Monoclinic MgAsTe2Br from first principles

MgAsTe2Br was derived from MgSbSe2I (C2/m; itself a constructed crystal) by replacing Se by Te, then replacing I by Br, then replacing Sb by As.

How was it computed?
Structure relaxed by HSE06 in the program VASP. Also run on that structure: G0W0@r2SCAN (VASP).

Computing times, on virtual CPUs of a shared Intel Xeon server
Method | k-points | One run
HSE06 (VASP) | 4×4×2 | 5.2 min on 16 CPUs
r2SCAN (VASP) | 7×7×3 | 4.4 min on 4 CPUs
r2SCAN+rVV10 (VASP) | 7×7×3 | 11 min on 1 CPU
HSEsol (VASP) | 4×4×2 | 4.5 min on 16 CPUs
G0W0@r2SCAN (VASP) | 4×4×1 | 37 min on 16 CPUs
evGW0@r2SCAN (VASP) | 4×4×1 | 32 min on 16 CPUs
One run is the wall time to compute the 10-atom cell from scratch, at fixed geometry with those k-points, plus any analysis of its bands, orbitals and charges, which differs between methods. Semilocal runs correct the energies, forces and stresses of HSE06 (VASP) for a coarse k-mesh, and a single run's time leaves them out.

The G0W0@r2SCAN gap is rough, as its basis and k-mesh aren't fully converged. Spin-orbit coupling is left out of the properties listed below, though the crystal holds Te. The formation energy's elemental references include the Br2 molecule. The HSE06 k-mesh is coarse, which can put its gap about 0.05 eV off.

Where are the atoms?
data_MgAsTe2Br
_symmetry_space_group_name_H-M 'C2/m'
_symmetry_Int_Tables_number 12
_cell_length_a 14.27
_cell_length_b 3.994
_cell_length_c 10.826
_cell_angle_alpha 90
_cell_angle_beta 91.21
_cell_angle_gamma 90
loop_
_atom_site_label
_atom_site_fract_x
_atom_site_fract_y
_atom_site_fract_z
Mg1 0 0 0
Mg2 0 0 0.5
Te1 0.0874 0 0.243
Te2 0.3578 0 0.0601
As1 0.7033 0 0.1688
Br1 0.3943 0 0.4126

What does the calculation predict?
Band gap (eV): HSE06 gives 1.29, G0W0@r2SCAN gives 1.56
Formation energy (eV/atom): HSE06 gives −0.650
Volume per atom (Å³): HSE06 gives 30.84

In HSE06 the gap is direct; the valence edge is mainly Te p. The self-consistent evGW0@r2SCAN in the program VASP gives a band gap of 1.64 eV. GAM typically makes a semiconductor's gap 0.7 eV too narrow. GAM in the program VASP disagrees on the band gap, giving 0.22 eV. The machine-learned potential MACE-MPA-0 disagrees on the volume per atom, giving 33.10 Å³.

What is known of its stability?
At 0 K, the machine-learned potential MACE-MPA-0 finds no imaginary vibration in a supercell of 40 atoms.